Relaxed structures from a DFT study of these cases:
- the etch step (*Si)Si(OH)3 + H2O2(g) → *Si(OH) + Si(OH)4(g) (H2O2 breaking the last Si-Si back bond; once the site has reacted with 2 H2O) on Si(111), with one H on each top Si atom
- the etch step H2O2(g) → H2O (near the surface, with no covalent bond to it) + O (on a further Si and a further H), with the surface's Si-H parted (the first reaction of H2O2 near the Si-Si back bond of (*Si)Si(OH)3; once the site has reacted with 2 H2O) on Si(111), with one H on each top Si atom

They can include metastable forms, forms that only their symmetry keeps from distorting, and reference structures, such as a clean host or a free molecule. Many lattices were held, and may come from another functional. Learned potentials proposed many of the starting structures, and made any amorphous part.

A slab (20 H, 1 O and 53 Si atoms), relaxed in r2SCAN+rVV10 with the first 27 atoms held:
74
Lattice="11.531 0 0 -5.7655 9.9861 0 0 0 25" pbc="T T F"
H 1.922 1.11 6
H 5.765 1.11 6
H 9.609 1.11 6
H 0 4.438 6
H 3.844 4.438 6
H 7.687 4.438 6
H -1.922 7.767 6
H 1.922 7.767 6
H 5.766 7.767 6
Si 1.922 1.11 7.496
Si 5.765 1.11 7.496
Si 9.609 1.11 7.496
Si 0 4.438 7.496
Si 3.844 4.438 7.496
Si 7.687 4.438 7.496
Si -1.922 7.767 7.496
Si 1.922 7.767 7.496
Si 5.766 7.767 7.496
Si 0 0 8.28
Si 3.844 0 8.28
Si 7.687 0 8.28
Si -1.922 3.329 8.28
Si 1.922 3.329 8.28
Si 5.766 3.329 8.28
Si -3.844 6.657 8.28
Si 0 6.657 8.28
Si 3.844 6.657 8.28
Si 7.681 0.003 10.625
Si 11.519 0.004 10.625
Si 1.92 3.341 10.643
Si 5.763 3.331 10.624
Si 9.602 3.333 10.625
Si 3.841 6.65 10.642
Si -3.824 6.67 10.604
Si -1.929 9.961 10.605
Si 0.058 6.627 10.664
Si -0.008 2.225 11.405
Si 3.836 2.189 11.357
Si 7.68 2.222 11.41
Si -1.91 5.557 11.391
Si 5.794 5.564 11.368
Si -3.859 8.879 11.406
Si -0.006 8.869 11.391
Si 3.834 8.876 11.411
Si 1.984 5.518 11.583
Si 3.781 2.095 13.681
Si -1.985 5.579 13.727
Si 5.839 5.625 13.692
Si -0.071 8.94 13.727
Si -0.046 2.236 13.752
Si 7.657 2.242 13.759
Si -3.897 8.878 13.756
Si 3.8 8.892 13.759
Si 1.762 5.654 14.028
H 3.727 3.502 14.1
H 4.626 4.936 14.135
Si 1.856 1.091 14.512
Si 5.727 1.143 14.514
Si 9.573 1.121 14.519
Si -0.146 4.439 14.548
Si 7.668 4.462 14.513
Si -1.962 7.792 14.51
Si 5.724 7.79 14.525
Si 1.825 7.911 14.557
O 2.809 5.205 15.249
H 2.875 4.265 15.452
H 1.9 1.111 16.007
H 5.705 1.122 16.008
H 9.586 1.122 16.014
H -0.239 4.389 16.04
H 7.679 4.482 16.007
H -1.942 7.78 16.005
H 5.747 7.767 16.019
H 1.813 8.016 16.048

A slab (20 H, 1 O and 53 Si atoms), relaxed in r2SCAN+rVV10 with the first 27 atoms held:
74
Lattice="11.531 0 0 -5.7655 9.9861 0 0 0 25" pbc="T T F"
H 1.922 1.11 6
H 5.765 1.11 6
H 9.609 1.11 6
H 0 4.438 6
H 3.844 4.438 6
H 7.687 4.438 6
H -1.922 7.767 6
H 1.922 7.767 6
H 5.766 7.767 6
Si 1.922 1.11 7.496
Si 5.765 1.11 7.496
Si 9.609 1.11 7.496
Si 0 4.438 7.496
Si 3.844 4.438 7.496
Si 7.687 4.438 7.496
Si -1.922 7.767 7.496
Si 1.922 7.767 7.496
Si 5.766 7.767 7.496
Si 0 0 8.28
Si 3.844 0 8.28
Si 7.687 0 8.28
Si -1.922 3.329 8.28
Si 1.922 3.329 8.28
Si 5.766 3.329 8.28
Si -3.844 6.657 8.28
Si 0 6.657 8.28
Si 3.844 6.657 8.28
Si 7.683 0.003 10.625
Si 11.52 0.007 10.626
Si 1.923 3.338 10.642
Si 5.765 3.335 10.624
Si 9.6 3.334 10.625
Si -3.831 6.674 10.606
Si 3.835 6.651 10.643
Si -1.922 9.96 10.604
Si 0.053 6.622 10.664
Si -0.008 2.228 11.406
Si 3.844 2.187 11.353
Si 7.679 2.222 11.41
Si -1.921 5.558 11.39
Si 5.787 5.569 11.373
Si -3.854 8.888 11.405
Si 0 8.861 11.39
Si 3.836 8.878 11.412
Si 1.98 5.512 11.58
Si 3.825 2.102 13.676
Si -2.027 5.582 13.726
Si 5.822 5.663 13.698
Si -0.048 8.904 13.727
Si 7.655 2.238 13.759
Si -0.044 2.252 13.753
Si -3.87 8.922 13.755
Si 3.814 8.902 13.76
Si 1.75 5.634 14.024
H 3.877 3.511 14.093
H 4.567 5.069 14.168
Si 1.878 1.139 14.512
Si 5.746 1.104 14.51
Si 9.579 1.131 14.52
Si -0.181 4.457 14.541
Si 7.627 4.458 14.516
Si -1.96 7.793 14.51
Si 5.757 7.833 14.522
Si 1.857 7.887 14.561
O 2.753 5.1 15.249
H 2.798 4.149 15.398
H 1.921 1.149 16.008
H 5.716 1.096 16.005
H 9.589 1.13 16.015
H -0.261 4.408 16.034
H 7.65 4.478 16.01
H -1.94 7.78 16.004
H 5.771 7.802 16.016
H 1.835 7.997 16.051

A slab (20 H, 1 O and 53 Si atoms), relaxed in r2SCAN+rVV10 with the first 27 atoms held:
74
Lattice="11.531 0 0 -5.7655 9.9861 0 0 0 25" pbc="T T F"
H 1.922 1.11 6
H 5.766 1.11 6
H 9.609 1.11 6
H 0 4.438 6
H 3.844 4.438 6
H 7.687 4.438 6
H -1.922 7.767 6
H 1.922 7.767 6
H 5.766 7.767 6
Si 1.922 1.11 7.496
Si 5.766 1.11 7.496
Si 9.609 1.11 7.496
Si 0 4.438 7.496
Si 3.844 4.438 7.496
Si 7.687 4.438 7.496
Si -1.922 7.767 7.496
Si 1.922 7.767 7.496
Si 5.766 7.767 7.496
Si 0 0 8.28
Si 3.844 0 8.28
Si 7.687 0 8.28
Si -1.922 3.329 8.28
Si 1.922 3.329 8.28
Si 5.766 3.329 8.28
Si -3.844 6.658 8.28
Si 0 6.658 8.28
Si 3.844 6.658 8.28
Si -0.008 0.013 10.626
Si 7.685 -0.001 10.626
Si 1.93 3.323 10.64
Si 5.768 3.336 10.624
Si 9.598 3.334 10.625
Si -3.839 6.688 10.607
Si 3.821 6.651 10.643
Si -1.908 9.959 10.604
Si 0.043 6.613 10.66
Si -0.009 2.233 11.412
Si 3.859 2.182 11.361
Si 7.68 2.22 11.411
Si -1.94 5.559 11.389
Si 5.777 5.577 11.367
Si 0.01 8.846 11.395
Si -3.845 8.905 11.409
Si 3.841 8.879 11.411
Si 1.964 5.497 11.568
Si 3.905 2.125 13.685
Si -2.096 5.588 13.721
Si 5.819 5.738 13.692
Si -0.003 8.832 13.735
Si 7.65 2.221 13.761
Si -0.037 2.278 13.761
Si 3.831 8.911 13.759
Si -3.819 9.013 13.758
Si 1.724 5.564 14.003
H 4.156 3.516 14.072
H 4.482 5.28 14.113
Si 5.775 1.03 14.506
Si 9.591 1.141 14.52
Si 1.926 1.24 14.531
Si 7.562 4.443 14.522
Si -0.252 4.479 14.543
Si -1.962 7.795 14.509
Si 5.814 7.913 14.513
Si 1.918 7.813 14.564
O 2.539 4.691 15.17
H 3.452 4.931 15.364
H 5.75 1.041 16.001
H 9.593 1.13 16.016
H 1.951 1.206 16.023
H -0.326 4.434 16.034
H 7.6 4.477 16.016
H -1.946 7.775 16.004
H 5.807 7.849 16.008
H 1.892 7.926 16.056

A slab (24 H, 5 O and 54 Si atoms), relaxed in r2SCAN+rVV10 with the first 27 atoms held:
83
Lattice="11.531 0 0 -5.7655 9.9861 0 0 0 25" pbc="T T F"
H 1.922 1.11 6
H 5.765 1.11 6
H 9.609 1.11 6
H 0 4.438 6
H 3.844 4.438 6
H 7.687 4.438 6
H -1.922 7.767 6
H 1.922 7.767 6
H 5.766 7.767 6
Si 1.922 1.11 7.496
Si 5.765 1.11 7.496
Si 9.609 1.11 7.496
Si 0 4.438 7.496
Si 3.844 4.438 7.496
Si 7.687 4.438 7.496
Si -1.922 7.767 7.496
Si 1.922 7.767 7.496
Si 5.766 7.767 7.496
Si 0 0 8.28
Si 3.844 0 8.28
Si 7.687 0 8.28
Si -1.922 3.329 8.28
Si 1.922 3.329 8.28
Si 5.766 3.329 8.28
Si -3.844 6.657 8.28
Si 0 6.657 8.28
Si 3.844 6.657 8.28
Si 7.679 0.01 10.625
Si 11.521 0.01 10.62
Si 5.752 3.326 10.628
Si 9.604 3.329 10.628
Si -3.83 6.664 10.599
Si 3.842 6.654 10.649
Si -1.925 9.954 10.594
Si 1.931 3.327 10.65
Si 0.062 6.62 10.669
Si -0.004 2.225 11.418
Si 3.841 2.165 11.377
Si 7.675 2.23 11.419
Si -1.915 5.557 11.382
Si 5.791 5.562 11.377
Si -3.857 8.877 11.374
Si -0.005 8.863 11.378
Si 3.836 8.886 11.4
Si 1.99 5.506 11.59
Si 3.759 2.14 13.707
Si -2.013 5.59 13.713
Si 5.801 5.655 13.709
Si -3.891 8.91 13.705
Si -0.077 8.945 13.706
Si 3.793 8.919 13.741
Si -0.041 2.251 13.768
Si 7.644 2.261 13.775
H 3.665 3.576 14.01
Si 1.835 5.62 14.044
H 4.528 5.023 14.096
Si 1.855 1.095 14.527
Si 9.565 1.145 14.522
Si 5.711 1.152 14.501
Si -0.153 4.475 14.527
Si 7.636 4.482 14.526
Si -1.977 7.806 14.482
Si 5.735 7.84 14.493
Si 1.825 7.913 14.531
H 1.859 0.962 16.01
H 5.723 1.015 15.993
H 9.572 1.124 16.018
H -0.318 4.385 16.017
H 7.71 4.536 16.015
H -1.966 7.802 15.979
H 5.798 7.872 15.988
H 1.844 8.114 16.01
Si 2.754 5.021 16.16
O 2.791 3.418 16.389
O 4.25 5.588 16.596
H 4.275 6.452 17.02
H 3.429 3.082 17.058
H 5.385 4.261 17.089
H 0.84 5.539 17.216
O 1.769 5.786 17.229
O 5.906 3.456 17.307
H 5.083 1.791 17.538
O 4.877 2.645 17.955

A slab (24 H, 5 O and 54 Si atoms), relaxed in r2SCAN+rVV10 with the first 27 atoms held:
83
Lattice="11.531 0 0 -5.7655 9.9861 0 0 0 25" pbc="T T F"
H 1.922 1.11 6
H 5.765 1.11 6
H 9.609 1.11 6
H 0 4.438 6
H 3.844 4.438 6
H 7.687 4.438 6
H -1.922 7.767 6
H 1.922 7.767 6
H 5.766 7.767 6
Si 1.922 1.11 7.496
Si 5.765 1.11 7.496
Si 9.609 1.11 7.496
Si 0 4.438 7.496
Si 3.844 4.438 7.496
Si 7.687 4.438 7.496
Si -1.922 7.767 7.496
Si 1.922 7.767 7.496
Si 5.766 7.767 7.496
Si 0 0 8.28
Si 3.844 0 8.28
Si 7.687 0 8.28
Si -1.922 3.329 8.28
Si 1.922 3.329 8.28
Si 5.766 3.329 8.28
Si -3.844 6.657 8.28
Si 0 6.657 8.28
Si 3.844 6.657 8.28
Si 7.684 0.007 10.631
Si 11.517 0.006 10.621
Si 1.93 3.329 10.644
Si 5.75 3.328 10.628
Si 9.604 3.334 10.625
Si -3.839 6.663 10.607
Si -1.917 9.941 10.585
Si 0.068 6.625 10.671
Si 3.839 6.653 10.654
Si 3.838 2.15 11.341
Si -0.006 2.225 11.403
Si 7.676 2.235 11.411
Si -1.914 5.563 11.375
Si 5.781 5.56 11.401
Si -3.852 8.883 11.371
Si 0.001 8.866 11.396
Si 3.837 8.881 11.423
Si 1.989 5.506 11.596
Si -0.05 2.249 13.748
Si 3.759 2.185 13.657
Si -1.981 5.604 13.707
Si 5.828 5.674 13.743
Si -3.879 8.937 13.701
Si -0.063 8.966 13.733
Si 7.647 2.261 13.767
H 3.624 3.639 13.83
Si 3.796 8.903 13.775
Si 1.864 5.592 14.052
H 4.598 5.008 14.214
Si 1.87 1.137 14.503
Si 9.566 1.14 14.52
Si 5.692 1.194 14.5
Si -0.134 4.465 14.517
Si 7.672 4.485 14.512
Si -1.972 7.824 14.48
Si 5.767 7.866 14.525
Si 1.823 7.887 14.558
H 1.896 1.085 15.994
H 5.681 1.138 15.994
H 9.58 1.14 16.016
H -0.344 4.347 16
H -1.986 7.802 15.98
H 5.913 7.957 16.006
H 1.82 8.055 16.044
Si 2.957 5.084 16.128
O 7.719 4.437 16.202
O 3.517 3.575 16.295
O 4.143 6.159 16.506
H 7.979 5.267 16.619
H 4.304 3.459 16.892
H 3.875 6.836 17.135
H 6.43 3.729 17.236
H 0.973 4.949 17.186
O 1.789 5.458 17.225
O 5.707 3.371 17.791
H 5.97 2.468 17.993

A slab (24 H, 5 O and 54 Si atoms), relaxed in r2SCAN+rVV10 with the first 27 atoms held:
83
Lattice="11.531 0 0 -5.7655 9.9861 0 0 0 25" pbc="T T F"
H 1.922 1.11 6
H 5.765 1.11 6
H 9.609 1.11 6
H 0 4.438 6
H 3.844 4.438 6
H 7.687 4.438 6
H -1.922 7.767 6
H 1.922 7.767 6
H 5.766 7.767 6
Si 1.922 1.11 7.496
Si 5.765 1.11 7.496
Si 9.609 1.11 7.496
Si 0 4.438 7.496
Si 3.844 4.438 7.496
Si 7.687 4.438 7.496
Si -1.922 7.767 7.496
Si 1.922 7.767 7.496
Si 5.766 7.767 7.496
Si 0 0 8.28
Si 3.844 0 8.28
Si 7.687 0 8.28
Si -1.922 3.329 8.28
Si 1.922 3.329 8.28
Si 5.766 3.329 8.28
Si -3.844 6.657 8.28
Si 0 6.657 8.28
Si 3.844 6.657 8.28
Si 7.681 0.008 10.626
Si 11.52 0.008 10.62
Si 1.929 3.328 10.646
Si 5.755 3.329 10.627
Si 9.603 3.334 10.626
Si -3.832 6.659 10.605
Si -1.923 9.947 10.588
Si 0.062 6.625 10.674
Si 3.85 6.652 10.65
Si 3.84 2.159 11.348
Si -0.008 2.226 11.411
Si 7.677 2.229 11.411
Si -1.912 5.559 11.394
Si 5.791 5.559 11.402
Si -3.855 8.876 11.373
Si -0.003 8.87 11.39
Si 3.836 8.882 11.406
Si 1.994 5.51 11.584
Si 3.75 2.157 13.668
Si -1.993 5.596 13.731
Si 5.818 5.654 13.743
Si -3.889 8.91 13.703
Si -0.083 8.975 13.724
Si -0.043 2.246 13.761
Si 7.643 2.265 13.762
Si 3.799 8.907 13.751
H 3.596 3.601 13.905
Si 1.856 5.614 14.037
H 4.574 4.981 14.155
Si 1.861 1.102 14.508
Si 9.56 1.139 14.51
Si 5.697 1.196 14.513
Si -0.13 4.469 14.524
Si 7.659 4.478 14.536
Si -1.973 7.817 14.493
Si 5.748 7.844 14.517
Si 1.814 7.91 14.524
H 1.882 1.022 15.996
H 9.569 1.119 16.01
H 5.687 1.16 16.007
H -0.297 4.371 16.016
H 7.696 4.481 16.03
H -1.97 7.815 15.99
H 5.852 7.939 16.001
H 1.805 8.091 16.008
Si 2.91 5.102 16.117
O 3.148 3.495 16.321
O 4.255 5.902 16.543
H 4.144 6.741 17.044
H 0.893 5.322 17.129
H 3.505 3.233 17.177
O 1.795 5.65 17.227
H 3.475 8.912 17.326
O 3.744 8.194 17.92
H 2.177 7.152 18.203
O 2.513 7.957 18.656

A slab (24 H, 5 O and 54 Si atoms), relaxed in r2SCAN+rVV10 with the first 27 atoms held:
83
Lattice="11.531 0 0 -5.7655 9.9861 0 0 0 25" pbc="T T F"
H 1.922 1.11 6
H 5.765 1.11 6
H 9.609 1.11 6
H 0 4.438 6
H 3.844 4.438 6
H 7.687 4.438 6
H -1.922 7.767 6
H 1.922 7.767 6
H 5.766 7.767 6
Si 1.922 1.11 7.496
Si 5.765 1.11 7.496
Si 9.609 1.11 7.496
Si 0 4.438 7.496
Si 3.844 4.438 7.496
Si 7.687 4.438 7.496
Si -1.922 7.767 7.496
Si 1.922 7.767 7.496
Si 5.766 7.767 7.496
Si 0 0 8.28
Si 3.844 0 8.28
Si 7.687 0 8.28
Si -1.922 3.329 8.28
Si 1.922 3.329 8.28
Si 5.766 3.329 8.28
Si -3.844 6.657 8.28
Si 0 6.657 8.28
Si 3.844 6.657 8.28
Si 7.68 0.01 10.624
Si 11.521 0.01 10.62
Si 5.758 3.33 10.628
Si 9.604 3.329 10.628
Si -3.822 6.665 10.597
Si 3.845 6.652 10.647
Si -1.923 9.959 10.598
Si 1.931 3.327 10.651
Si 0.064 6.618 10.668
Si -0.004 2.226 11.421
Si 3.845 2.173 11.381
Si 7.677 2.228 11.421
Si -1.912 5.556 11.387
Si 5.798 5.567 11.371
Si -3.855 8.877 11.376
Si -0.003 8.861 11.376
Si 3.836 8.884 11.398
Si 1.993 5.506 11.592
Si 3.767 2.134 13.714
Si -2.018 5.586 13.72
Si 5.796 5.657 13.7
Si -3.888 8.91 13.709
Si -0.073 8.933 13.704
Si 3.792 8.92 13.738
Si -0.04 2.252 13.772
Si 7.644 2.257 13.777
Si 1.84 5.614 14.048
H 3.694 3.564 14.053
H 4.506 5.043 14.058
Si 1.856 1.095 14.529
Si 5.717 1.136 14.499
Si 9.567 1.143 14.524
Si -0.154 4.476 14.534
Si 7.624 4.479 14.53
Si -1.976 7.803 14.485
Si 5.734 7.84 14.487
Si 1.83 7.906 14.531
H 1.861 0.95 16.011
H 5.733 1.001 15.991
H 9.577 1.12 16.018
H -0.312 4.391 16.024
H 7.686 4.533 16.019
H -1.962 7.805 15.982
H 5.78 7.86 15.985
H 1.846 8.117 16.008
Si 2.753 4.999 16.165
O 2.732 3.398 16.41
O 4.275 5.504 16.582
H 4.366 6.398 16.929
H 3.364 3.048 17.079
H 5.367 4.174 17.129
H 0.867 5.599 17.239
O 1.805 5.809 17.232
O 5.881 3.381 17.402
H 5.011 1.723 17.475
O 4.817 2.548 17.953

A slab (24 H, 5 O and 54 Si atoms), relaxed in r2SCAN+rVV10 with the first 27 atoms held:
83
Lattice="11.531 0 0 -5.7655 9.9861 0 0 0 25" pbc="T T F"
H 1.922 1.11 6
H 5.765 1.11 6
H 9.609 1.11 6
H 0 4.438 6
H 3.844 4.438 6
H 7.687 4.438 6
H -1.922 7.767 6
H 1.922 7.767 6
H 5.766 7.767 6
Si 1.922 1.11 7.496
Si 5.765 1.11 7.496
Si 9.609 1.11 7.496
Si 0 4.438 7.496
Si 3.844 4.438 7.496
Si 7.687 4.438 7.496
Si -1.922 7.767 7.496
Si 1.922 7.767 7.496
Si 5.766 7.767 7.496
Si 0 0 8.28
Si 3.844 0 8.28
Si 7.687 0 8.28
Si -1.922 3.329 8.28
Si 1.922 3.329 8.28
Si 5.766 3.329 8.28
Si -3.844 6.657 8.28
Si 0 6.657 8.28
Si 3.844 6.657 8.28
Si 7.675 0.008 10.623
Si 11.521 0.011 10.621
Si 5.758 3.327 10.626
Si 9.602 3.327 10.629
Si -3.809 6.67 10.593
Si 3.844 6.652 10.643
Si -1.927 9.971 10.603
Si 1.928 3.329 10.653
Si 0.062 6.617 10.67
Si 5.808 5.571 11.335
Si -0.006 2.225 11.424
Si 3.841 2.187 11.4
Si 7.676 2.225 11.422
Si -1.909 5.55 11.395
Si -3.856 8.878 11.381
Si -0.01 8.862 11.374
Si 3.834 8.884 11.392
Si 1.993 5.507 11.594
Si 3.772 2.12 13.74
Si -2.01 5.568 13.73
Si 5.796 5.639 13.651
Si -3.887 8.901 13.719
Si -0.091 8.933 13.7
Si 3.789 8.92 13.733
Si -0.04 2.249 13.775
Si 7.631 2.238 13.777
H 4.493 5.031 13.966
H 3.695 3.537 14.14
Si 1.847 5.592 14.055
Si 1.849 1.085 14.541
Si 5.715 1.12 14.536
Si 9.565 1.142 14.524
Si 7.614 4.465 14.513
Si -1.979 7.785 14.492
Si 5.725 7.817 14.459
Si 1.818 7.894 14.493
Si -0.149 4.462 14.566
H 1.846 0.942 16.023
H 5.72 1.017 16.021
H 9.574 1.107 16.019
H -0.292 4.382 16.049
H 7.635 4.525 16.006
H -1.96 7.796 15.988
H 5.74 7.788 15.965
H 1.826 8.144 15.976
Si 2.793 4.976 16.17
O 2.621 3.405 16.52
O 4.39 5.294 16.512
H 4.696 6.21 16.503
H 1.626 6.715 17.003
H 3.311 3.006 17.088
H 5.48 4.044 17.11
O 1.856 5.807 17.226
O 5.921 3.251 17.495
O 4.771 2.547 18.039
H 4.806 2.815 18.968

A slab (24 H, 5 O and 54 Si atoms), relaxed in r2SCAN+rVV10 with the first 27 atoms held:
83
Lattice="11.531 0 0 -5.7655 9.9861 0 0 0 25" pbc="T T F"
H 1.922 1.11 6
H 5.765 1.11 6
H 9.609 1.11 6
H 0 4.438 6
H 3.844 4.438 6
H 7.687 4.438 6
H -1.922 7.767 6
H 1.922 7.767 6
H 5.766 7.767 6
Si 1.922 1.11 7.496
Si 5.765 1.11 7.496
Si 9.609 1.11 7.496
Si 0 4.438 7.496
Si 3.844 4.438 7.496
Si 7.687 4.438 7.496
Si -1.922 7.767 7.496
Si 1.922 7.767 7.496
Si 5.766 7.767 7.496
Si 0 0 8.28
Si 3.844 0 8.28
Si 7.687 0 8.28
Si -1.922 3.329 8.28
Si 1.922 3.329 8.28
Si 5.766 3.329 8.28
Si -3.844 6.657 8.28
Si 0 6.657 8.28
Si 3.844 6.657 8.28
Si 7.68 0.012 10.624
Si 11.521 0.011 10.619
Si 1.93 3.329 10.649
Si 5.756 3.33 10.629
Si 9.602 3.333 10.627
Si -3.829 6.664 10.6
Si 3.844 6.652 10.648
Si -1.924 9.956 10.595
Si 0.062 6.622 10.669
Si -0.006 2.228 11.417
Si 3.842 2.17 11.372
Si 7.676 2.231 11.419
Si -1.914 5.56 11.385
Si 5.792 5.565 11.382
Si -3.856 8.878 11.375
Si -0.003 8.866 11.381
Si 3.836 8.885 11.398
Si 1.99 5.508 11.59
Si 3.76 2.145 13.702
Si -2.015 5.595 13.716
Si 5.8 5.659 13.715
Si -3.889 8.915 13.707
Si -0.075 8.948 13.711
Si 3.795 8.919 13.738
Si -0.043 2.253 13.767
Si 7.644 2.264 13.774
H 3.671 3.581 14.007
Si 1.833 5.621 14.044
H 4.522 5.039 14.101
Si 1.856 1.102 14.524
Si 9.564 1.144 14.519
Si 5.71 1.157 14.5
Si -0.157 4.476 14.527
Si 7.635 4.484 14.531
Si -1.976 7.811 14.486
Si 5.738 7.846 14.493
Si 1.828 7.913 14.532
H 1.862 0.971 16.008
H 5.719 1.048 15.995
H 9.578 1.115 16.014
H -0.324 4.385 16.017
H 7.701 4.531 16.02
H -1.966 7.809 15.983
H 5.792 7.883 15.988
H 1.852 8.114 16.011
Si 2.751 5.024 16.161
O 2.812 3.422 16.389
O 4.235 5.62 16.599
H 4.236 6.475 17.041
H 3.424 3.098 17.089
H 5.356 4.301 17.152
H 0.83 5.519 17.223
O 1.756 5.778 17.227
O 5.898 3.525 17.421
H 5.104 1.836 17.57
O 4.87 2.671 18.01
